Relaxed point defects in Cu2AgAsS4 (I-4)

Each is one defect in a periodic cell, named by the atoms that it adds and removes. Nearby atoms may have rearranged, and its site needn't be the most stable one. Unless it was free, the lattice is the bulk crystal's, which may come from another functional.

Cu in place of one S atom (Ag6As6Cu13S23, charge -3), loosely relaxed in r2SCAN:
48
Lattice="2.6765 -8.0294 -5.4533 2.6765 8.0294 -5.4533 8.0294 -2.6765 5.4533" pbc="T T T"
Cu 5.191 -2.624 -8.332
As 7.964 -0.014 -8.092
S 6.671 -3.939 -7.118
S 3.988 -1.31 -6.851
S 9.252 -1.379 -6.776
S 6.819 1.395 -6.773
S 4.063 4.191 -6.811
Cu 8.102 -2.913 -5.659
Cu 13.294 -2.608 -5.457
Ag 5.476 -5.295 -5.412
Cu 2.72 3.11 -5.365
Cu 2.823 -2.558 -5.341
Ag 10.778 0.03 -5.335
Ag 5.402 -0.079 -5.165
S 9.23 -4.522 -4.652
S 3.944 1.692 -4.152
S 6.776 3.953 -4.033
S 3.907 6.847 -4.031
S 4.105 -3.848 -3.916
S 12.209 -1.364 -3.852
S 9.351 1.525 -3.865
S 6.682 -6.792 -3.815
S 6.996 -1.51 -3.827
Cu 8.25 -5.4 -2.864
Cu 2.465 0.407 -2.934
As 10.669 -2.679 -2.747
Cu 8.453 -0.166 -2.719
As 5.421 2.637 -2.687
Cu 2.791 -5.24 -2.637
Cu 8.005 5.315 -2.61
As 5.478 -2.794 -2.372
Cu 5.893 -0.023 -2.392
S 3.921 -0.503 -1.451
S 9.538 -6.524 -1.368
S 6.878 -4.31 -1.428
S 1.138 1.428 -1.425
S 9.435 3.994 -1.307
S 9.77 -1.186 -1.211
Ag 7.106 1.626 -0.715
Ag 8.012 -2.54 -0.11
Cu 5.434 -5.343 0.039
Ag 3.046 -2.325 -0.017
Cu 5.196 -0.203 0.289
S 9.148 1.413 1.314
S 9.457 -4.021 1.461
S 6.623 -1.27 1.549
As 8.116 -5.205 2.822
As 7.992 0.127 2.769

Cu in place of one S atom (Ag6As6Cu13S23, charge -2, atomic moments summing to 0.8 μB), relaxed in r2SCAN:
48
Lattice="2.6765 -8.0294 -5.4533 2.6765 8.0294 -5.4533 8.0294 -2.6765 5.4533" pbc="T T T"
Cu 5.223 -2.642 -8.303
As 7.965 -0.013 -8.091
S 6.702 -3.939 -7.088
S 9.263 -1.362 -6.803
S 4.026 -1.324 -6.827
S 6.815 1.395 -6.782
S 4.047 4.153 -6.827
Cu 8.066 -2.856 -5.643
Ag 5.458 -5.312 -5.438
Cu 13.285 -2.666 -5.431
Cu 2.806 -2.562 -5.352
Cu 2.681 3.098 -5.38
Ag 10.783 0.027 -5.328
Ag 5.414 -0.032 -5.147
S 9.169 -4.397 -4.554
S 3.945 1.716 -4.13
S 6.777 3.965 -4.043
S 3.939 6.83 -4.021
S 4.087 -3.872 -3.95
S 12.207 -1.393 -3.861
S 9.351 1.53 -3.89
S 6.666 -6.813 -3.846
S 6.967 -1.478 -3.799
Cu 8.196 -5.433 -2.858
Cu 2.482 0.407 -2.914
As 10.731 -2.725 -2.736
Cu 8.472 -0.154 -2.735
As 5.449 2.655 -2.696
Cu 2.787 -5.252 -2.648
Cu 8.017 5.315 -2.622
As 5.44 -2.804 -2.396
Cu 5.944 0.035 -2.338
S 3.949 -0.513 -1.463
S 9.527 -6.532 -1.375
S 6.849 -4.297 -1.43
S 1.119 1.396 -1.417
S 9.778 -1.218 -1.261
S 9.432 3.97 -1.319
Ag 7.128 1.739 -0.647
Ag 8.03 -2.555 -0.126
Ag 3.026 -2.349 -0.075
Cu 5.421 -5.332 0.029
Cu 5.21 -0.206 0.277
S 9.151 1.41 1.329
S 9.464 -4.017 1.464
S 6.635 -1.275 1.532
As 8.118 -5.218 2.799
As 7.98 0.102 2.782

Cu in place of one As atom (Ag6As5Cu13S24, charge -4), loosely relaxed in r2SCAN:
48
Lattice="2.6765 -8.0294 -5.4533 2.6765 8.0294 -5.4533 8.0294 -2.6765 5.4533" pbc="T T T"
As 8.06 -0.034 -8.18
Cu 5.34 2.691 -8.174
Cu 5.34 -2.716 -8.082
S 6.756 -3.957 -6.885
S 9.256 -1.46 -6.884
S 3.871 -1.356 -6.906
S 6.815 1.423 -6.895
S 3.883 3.918 -6.852
Cu 7.918 -2.709 -5.452
Ag 5.376 -5.294 -5.37
Ag 5.297 0.125 -5.434
Cu 2.728 7.94 -5.378
S 6.832 -6.84 -4.091
S 9.24 -3.924 -4.095
S 9.239 1.371 -4.067
S 3.845 -3.872 -4.039
S 12.134 -1.501 -3.986
S 6.716 -1.381 -4.031
S 3.893 1.497 -4.019
S 6.783 3.867 -4.021
S 3.956 6.712 -3.955
Cu 8.028 -5.386 -2.793
As 5.382 -2.712 -2.743
As 10.641 -2.677 -2.738
Cu 7.991 0.036 -2.717
Cu 2.735 0.086 -2.74
Cu 5.329 2.707 -2.737
S 9.484 -6.617 -1.492
S 4.176 -1.277 -1.503
S 9.478 -1.202 -1.454
S 6.557 1.27 -1.463
S 9.559 4.072 -1.486
S 6.696 -4.184 -1.415
S 1.335 1.121 -1.303
Cu 5.413 -0.009 -0.055
Ag 7.964 2.702 -0.14
Ag 8.073 -8.069 0.002
Cu 5.372 -5.337 0.002
Cu 10.627 -5.296 -0.037
Ag 2.762 -2.722 -0.002
Ag 8.028 -2.626 0.018
Cu 10.638 0.041 0.101
S 9.398 1.377 1.416
S 9.481 -4.067 1.496
S 6.615 -1.216 1.51
Cu 5.361 -2.761 2.638
As 8.049 -5.407 2.688
As 8.127 -0.028 2.769

Cu in place of one As atom (Ag6As5Cu13S24, charge -3, atomic moments summing to 0.9 μB), loosely relaxed in r2SCAN:
48
Lattice="2.6765 -8.0294 -5.4533 2.6765 8.0294 -5.4533 8.0294 -2.6765 5.4533" pbc="T T T"
As 8.051 -0.037 -8.182
Cu 5.378 -2.707 -8.086
S 6.79 -3.975 -6.883
S 3.901 -1.369 -6.896
S 9.264 -1.435 -6.886
S 6.838 1.417 -6.897
S 3.892 3.922 -6.858
Cu 7.942 -2.714 -5.478
Ag 5.38 -5.327 -5.426
Ag 10.73 -0.017 -5.423
Ag 5.334 0.094 -5.421
Cu 2.638 2.697 -5.371
Cu 2.686 7.96 -5.408
S 6.8 -6.847 -4.056
S 9.246 -3.909 -4.085
S 9.25 1.43 -4.052
S 3.922 -3.875 -4.007
S 12.125 -1.487 -3.972
S 6.752 -1.418 -4.022
S 3.902 1.465 -4.033
S 6.768 3.868 -4.008
S 3.956 6.744 -3.994
Cu 8.037 -5.374 -2.774
Cu 2.676 0.09 -2.774
Cu 8.013 5.254 -2.795
Cu 2.682 -5.342 -2.719
As 5.371 -2.667 -2.749
As 10.66 -2.695 -2.723
Cu 7.977 0.042 -2.711
As 10.709 2.625 -2.742
Cu 5.324 2.662 -2.74
S 9.516 -6.635 -1.461
S 6.612 -4.085 -1.476
S 4.172 -1.273 -1.499
S 9.49 -1.215 -1.479
S 9.525 4.061 -1.47
S 1.231 1.216 -1.378
S 6.552 1.268 -1.436
Ag 7.981 2.665 -0.069
Cu 5.352 -5.304 -0.008
Cu 10.67 -5.312 -0.01
Ag 2.769 -2.717 0
Ag 8.04 -2.627 -0.001
Cu 5.407 -0.02 -0.022
S 9.459 1.331 1.442
S 9.447 -4.098 1.477
S 6.596 -1.261 1.513
As 8.083 -0.018 2.714

Cu in place of one As atom (Ag6As5Cu13S24, charge -5, atomic moments summing to 0.9 μB), loosely relaxed in r2SCAN:
48
Lattice="2.6765 -8.0294 -5.4533 2.6765 8.0294 -5.4533 8.0294 -2.6765 5.4533" pbc="T T T"
Cu 5.353 -2.749 -8.116
S 6.778 -3.982 -6.902
S 9.256 -1.461 -6.87
S 3.9 -1.388 -6.912
S 6.79 1.406 -6.878
S 3.88 3.937 -6.847
Cu 7.934 -2.729 -5.478
Ag 5.357 -5.297 -5.419
Ag 5.337 0.04 -5.398
Cu 2.731 7.958 -5.381
S 6.819 -6.778 -4.069
S 9.284 -3.916 -4.13
S 3.94 1.512 -4.06
S 3.859 -3.878 -4.031
S 6.707 -1.478 -3.985
S 12.149 -1.48 -3.987
S 9.2 1.319 -4.045
S 6.816 3.875 -4.027
S 3.947 6.71 -3.956
Cu 8.086 -5.346 -2.836
Cu 2.688 0.151 -2.841
As 5.382 -8.048 -2.725
Cu 2.673 -5.316 -2.705
As 10.676 -2.696 -2.743
Cu 7.951 -0.02 -2.697
Cu 5.375 2.689 -2.742
As 5.318 -2.701 -2.594
S 9.415 -6.54 -1.46
S 9.491 -1.243 -1.474
S 4.016 -1.121 -1.484
S 9.559 4.091 -1.492
S 6.772 -4.247 -1.404
S 6.568 1.247 -1.438
S 1.338 1.119 -1.339
Ag 8.013 2.683 -0.15
Ag 8.071 -8.052 0.004
Cu 5.384 -5.364 -0.01
Cu 10.646 -5.291 -0.016
Ag 2.797 -2.706 -0.002
Ag 7.996 -2.608 0.012
Cu 5.357 0.012 -0.036
Cu 10.66 0.017 0.055
S 9.398 1.302 1.424
S 9.465 -4.048 1.47
S 6.605 -1.186 1.503
Cu 5.368 -2.736 2.649
As 8.036 -5.399 2.665
As 8.082 -0.002 2.833

As in place of one S atom (Ag6As7Cu12S23, charge -1), loosely relaxed in r2SCAN:
48
Lattice="2.6765 -8.0294 -5.4533 2.6765 8.0294 -5.4533 8.0294 -2.6765 5.4533" pbc="T T T"
Cu 5.346 -2.664 -8.205
As 8.001 0.014 -8.162
Cu 5.325 2.682 -8.183
S 6.833 -3.947 -6.966
S 3.912 -1.379 -6.889
S 9.224 -1.381 -6.891
S 6.795 1.425 -6.887
S 3.886 3.977 -6.891
Ag 5.417 -5.319 -5.458
Cu 2.688 -2.673 -5.471
Cu 8.041 -2.718 -5.475
Cu 2.691 -7.991 -5.444
Ag 5.363 0.031 -5.394
S 6.759 -6.85 -4.012
S 3.938 -3.911 -4.027
S 9.313 -3.898 -4.01
S 6.759 -1.51 -4.023
S 12.094 -1.455 -3.993
S 9.297 1.445 -4.049
S 3.908 1.483 -4.015
S 6.717 3.871 -3.994
S 3.926 6.829 -4.012
Cu 8.008 -5.359 -2.765
Cu 2.651 0.012 -2.762
Cu 8.037 -0.047 -2.767
As 10.698 2.655 -2.753
As 5.347 -2.704 -2.745
As 10.7 -2.681 -2.705
Cu 7.975 5.316 -2.739
As 5.4 2.581 -2.646
S 9.521 -6.618 -1.488
S 4.124 -1.311 -1.501
S 9.522 -1.239 -1.47
S 9.572 4.128 -1.506
S 6.573 -4.065 -1.445
S 1.228 1.315 -1.443
As 6.699 1.191 -1.268
Ag 8.071 -8.01 -0.033
Cu 5.348 -5.34 0.002
Ag 2.699 -2.661 0.036
Ag 8.066 -2.625 -0.016
Cu 5.257 -0.09 0.029
Cu 10.694 0.052 0.019
Ag 8.102 2.823 -0.029
S 9.423 -4.154 1.433
S 6.595 -1.265 1.475
S 9.41 1.246 1.454
As 8.024 -0.01 2.701

As in place of one Ag atom (Ag5As7Cu12S24, charge +2), loosely relaxed in r2SCAN:
48
Lattice="2.6765 -8.0294 -5.4533 2.6765 8.0294 -5.4533 8.0294 -2.6765 5.4533" pbc="T T T"
Cu 5.205 2.664 -8.309
Cu 5.43 -2.603 -8.084
S 6.795 1.493 -7.11
S 9.199 -1.324 -6.952
S 6.926 -3.977 -6.933
S 3.834 3.946 -6.896
S 4.209 -1.443 -6.466
Ag 5.46 -5.397 -5.529
Cu 8.04 -2.602 -5.483
Cu 13.286 -2.593 -5.46
Cu 7.952 2.602 -5.47
Ag 5.305 5.362 -5.436
Cu 2.774 -2.739 -5.321
As 5.457 0.012 -5.284
S 11.941 -1.295 -4.203
S 3.767 1.221 -4.115
S 3.853 6.857 -4.06
S 6.821 -6.832 -4.025
S 4.003 -4.024 -3.98
S 9.261 -3.838 -4.024
S 9.22 1.389 -4.028
S 6.74 3.888 -4.02
S 6.71 -1.588 -3.907
As 5.327 -8.001 -2.846
As 10.7 -2.566 -2.819
Cu 8.036 -5.339 -2.736
Cu 2.599 -0.145 -2.713
Cu 7.929 0.012 -2.738
As 10.625 2.624 -2.718
As 5.423 2.651 -2.716
As 5.282 -2.826 -2.608
S 9.665 -6.501 -1.512
S 9.423 -1.257 -1.543
S 9.47 4.074 -1.48
S 6.59 -4.122 -1.368
S 4.169 -1.308 -1.417
S 1.227 1.266 -1.441
S 6.64 1.325 -1.379
Ag 7.978 -7.742 -0.235
Ag 8.096 -2.676 0.024
Cu 10.65 -0.094 -0.031
Cu 5.444 -0.014 -0.026
Ag 8.14 2.729 0.149
S 9.374 -4.245 1.465
S 6.662 -1.214 1.46
S 9.562 1.228 1.527
Cu 5.338 -2.667 2.697
As 8.096 -0.009 2.72

As in place of one Ag atom (Ag5As7Cu12S24, charge +1, atomic moments summing to 0.8 μB), loosely relaxed in r2SCAN:
48
Lattice="2.6765 -8.0294 -5.4533 2.6765 8.0294 -5.4533 8.0294 -2.6765 5.4533" pbc="T T T"
Cu 5.163 2.634 -8.279
Cu 5.467 -2.627 -8.096
S 6.8 1.473 -7.111
S 6.939 -3.961 -6.909
S 9.2 -1.332 -6.949
S 3.84 3.958 -6.897
S 4.317 -1.504 -6.401
Ag 5.441 -5.375 -5.531
Cu 8.028 -2.565 -5.47
Cu 7.943 2.6 -5.476
Ag 5.308 5.36 -5.412
Cu 2.783 -2.743 -5.294
As 5.472 -0.019 -5.258
S 11.923 -1.308 -4.214
S 3.737 1.179 -4.185
S 9.236 -3.838 -4.064
S 3.851 6.865 -4.061
S 6.815 -6.823 -4.033
S 9.221 1.394 -4.043
S 6.749 3.888 -4.009
S 3.979 -4.049 -3.938
S 6.724 -1.58 -3.848
As 5.328 -7.999 -2.844
As 10.696 -2.605 -2.796
Cu 8.028 -5.327 -2.75
Cu 2.605 -0.136 -2.733
Cu 7.936 0.052 -2.718
As 10.618 2.62 -2.734
As 5.409 2.655 -2.709
As 5.277 -2.829 -2.608
S 9.383 -1.25 -1.558
S 9.68 -6.464 -1.521
S 1.228 1.272 -1.452
S 9.478 4.076 -1.486
S 6.578 -4.126 -1.364
S 4.156 -1.306 -1.415
S 6.642 1.352 -1.372
Ag 7.988 -7.738 -0.269
Cu 10.658 -0.101 -0.084
Cu 10.61 -10.623 -0.018
Ag 8.08 -2.669 0.018
Cu 5.437 -0.008 -0.034
Ag 8.15 2.733 0.156
S 9.372 -4.243 1.454
S 6.66 -1.203 1.463
S 9.587 1.218 1.514
Cu 5.334 -2.661 2.697
As 8.099 0.016 2.715

As in place of one Cu atom (Ag6As7Cu11S24, charge +2), loosely relaxed in r2SCAN:
48
Lattice="2.6765 -8.0294 -5.4533 2.6765 8.0294 -5.4533 8.0294 -2.6765 5.4533" pbc="T T T"
Cu 5.335 -2.718 -8.118
As 5.334 2.615 -7.882
S 6.844 -3.982 -6.888
S 9.348 -1.498 -6.853
S 7.075 1.165 -6.902
S 3.65 4.209 -6.876
S 3.885 -1.45 -6.79
Ag 5.337 -5.371 -5.487
Cu 8.031 -2.726 -5.431
Ag 5.408 0.026 -5.443
Ag 10.748 0.009 -5.37
S 3.958 1.501 -4.078
S 6.736 3.912 -4.065
S 6.742 -6.832 -4.031
S 3.743 -4.112 -4.021
S 9.285 -3.903 -3.958
S 6.768 -1.482 -3.98
S 12.198 -1.478 -3.966
S 9.266 1.496 -4.027
S 3.945 6.732 -3.983
As 5.507 -8.241 -2.784
Cu 2.688 0.028 -2.815
As 5.357 2.691 -2.777
Cu 7.987 -5.389 -2.738
As 5.384 -2.637 -2.665
Cu 8.008 0.019 -2.75
As 10.671 -2.77 -2.617
S 9.446 -6.689 -1.508
S 4.185 -1.186 -1.484
S 9.533 -1.232 -1.482
S 1.221 1.278 -1.514
S 6.587 1.327 -1.49
S 6.607 -4.024 -1.424
S 9.405 4.199 -1.442
Cu 5.374 -5.323 -0.062
Ag 2.718 -2.632 -0.099
Cu 10.606 -5.472 -0.014
Ag 8.12 -2.609 0.01
Cu 0.1 0.003 -0.019
Cu 10.652 0.049 0.003
Cu 5.376 0.097 -0.038
Ag 8.023 2.703 0.015
S 9.431 -4.135 1.441
S 6.605 -1.2 1.371
S 9.4 1.236 1.476
Cu 5.348 -2.656 2.645
As 7.873 -5.18 2.677
As 8.006 -0.036 2.682
